Relaxed surfaces of V3Ru4Ge2Re (R-3m)

Miller indices refer to the conventional cell with roughly a = 4.2 Å, c = 26.1 Å. A slab's termination, or an adsorbate's site, needn't be the most stable one. Unless it was free, the lattice is the bulk crystal's, which may come from another functional.

A (0001) slab (4 Ge, 2 Re, 8 Ru and 6 V atoms), relaxed in RPBE with the first 12 atoms held:
20
Lattice="4.2633 0 0 0 7.3918 0 0 0 22.5481" pbc="T T F"
Ge 2.132 3.693 6.153
Ge 0 7.389 6.153
Ru 0 2.461 7.039
Ru 2.132 6.157 7.039
V 2.132 1.229 7.562
V 0 4.925 7.562
Ru 2.132 3.693 8.668
Ru 0 7.389 8.668
Ge 0 2.461 9.548
Ge 2.132 6.157 9.548
Ru 2.132 1.229 10.389
Ru 0 4.924 10.389
V 2.132 3.693 11.352
V 0 7.389 11.352
Re 0 2.461 12.181
Re 2.132 6.157 12.181
V 2.132 1.23 13.028
V 0 4.925 13.028
Ru 2.132 3.691 13.693
Ru 0 7.387 13.693

A (0001) slab (4 Ge, 2 Re, 8 Ru and 6 V atoms), relaxed in RPBE with the first 12 atoms held:
20
Lattice="4.2633 0 0 0 7.3918 0 0 0 22.5481" pbc="T T F"
Ru 2.132 3.691 6.346
Ru 0 7.387 6.346
V 2.132 1.229 7.016
V 0 4.925 7.016
Re 0 2.46 7.864
Re 2.132 6.156 7.864
V 2.132 3.693 8.685
V 0 7.389 8.685
Ru 2.132 1.229 9.659
Ru 0 4.924 9.659
Ge 0 2.461 10.5
Ge 2.132 6.157 10.5
Ru 2.132 3.693 11.344
Ru 0 7.389 11.344
V 2.132 1.229 12.466
V 0 4.925 12.466
Ru 0 2.461 12.992
Ru 2.132 6.156 12.992
Ge 2.132 3.693 13.868
Ge 0 7.389 13.868

A (0001) slab with N added as an adsorbate (8 Ge, 1 N, 4 Re, 16 Ru and 12 V atoms), relaxed in RPBE with the first 24 atoms held:
41
Lattice="-8.5267 0 0 -4.2633 -7.3918 0 0 0 22.5481" pbc="T T F"
Ge -10.658 -3.699 6.153
Ge -6.395 -3.699 6.153
Ge -8.527 -0.003 6.153
Ge -4.263 -0.003 6.153
Ru -8.527 -4.931 7.039
Ru -4.263 -4.931 7.039
Ru -6.395 -1.235 7.039
Ru -2.132 -1.235 7.039
V -10.658 -6.163 7.562
V -6.395 -6.163 7.562
V -8.527 -2.467 7.562
V -4.263 -2.467 7.562
Ru -10.658 -3.699 8.668
Ru -6.395 -3.699 8.668
Ru -8.527 -0.003 8.668
Ru -4.263 -0.003 8.668
Ge -8.527 -4.931 9.548
Ge -4.263 -4.931 9.548
Ge -6.395 -1.235 9.548
Ge -2.132 -1.235 9.548
Ru -10.658 -6.163 10.389
Ru -6.395 -6.163 10.389
Ru -8.527 -2.467 10.389
Ru -4.263 -2.467 10.389
V -6.374 -3.713 11.332
V -2.152 -3.713 11.332
V -4.263 -0.06 11.381
V 0 0 11.356
Re -8.527 -4.931 12.149
Re -4.263 -4.914 12.233
Re -6.398 -1.241 12.177
Re -2.129 -1.241 12.177
V -10.614 -6.223 13.011
V -6.44 -6.223 13.011
V -8.527 -2.534 13.068
V -4.263 -2.341 13.059
Ru -10.653 -3.767 13.665
Ru -6.4 -3.767 13.665
Ru -8.527 -0.061 13.695
Ru -8.527 -7.185 13.813
N -4.263 -3.873 14.073

A (0001) slab with N added as an adsorbate (8 Ge, 1 N, 4 Re, 16 Ru and 12 V atoms), relaxed in RPBE with the first 24 atoms held:
41
Lattice="-8.5267 0 0 -4.2633 -7.3918 0 0 0 22.5481" pbc="T T F"
Ge -10.658 -3.699 6.153
Ge -6.395 -3.699 6.153
Ge -8.527 -0.003 6.153
Ge -4.263 -0.003 6.153
Ru -8.527 -4.931 7.039
Ru -4.263 -4.931 7.039
Ru -6.395 -1.235 7.039
Ru -2.132 -1.235 7.039
V -10.658 -6.163 7.562
V -6.395 -6.163 7.562
V -8.527 -2.467 7.562
V -4.263 -2.467 7.562
Ru -10.658 -3.699 8.668
Ru -6.395 -3.699 8.668
Ru -8.527 -0.003 8.668
Ru -4.263 -0.003 8.668
Ge -8.527 -4.931 9.548
Ge -4.263 -4.931 9.548
Ge -6.395 -1.235 9.548
Ge -2.132 -1.235 9.548
Ru -10.658 -6.163 10.389
Ru -6.395 -6.163 10.389
Ru -8.527 -2.467 10.389
Ru -4.263 -2.467 10.389
V -8.511 -0.013 11.349
V -6.359 -3.666 11.355
V -2.167 -3.679 11.351
V -4.275 -0.051 11.355
Re -8.527 -4.931 12.13
Re -4.242 -4.938 12.175
Re -2.116 -1.25 12.175
Re -6.414 -1.224 12.188
V -6.366 -6.18 12.999
V -10.637 -6.11 13.011
V -8.562 -2.512 13.011
V -4.3 -2.446 13.21
Ru -4.28 -7.386 13.669
Ru -8.481 -7.255 13.703
Ru -6.493 -3.809 13.703
Ru -10.635 -3.712 13.796
N -3.58 -2.862 14.736
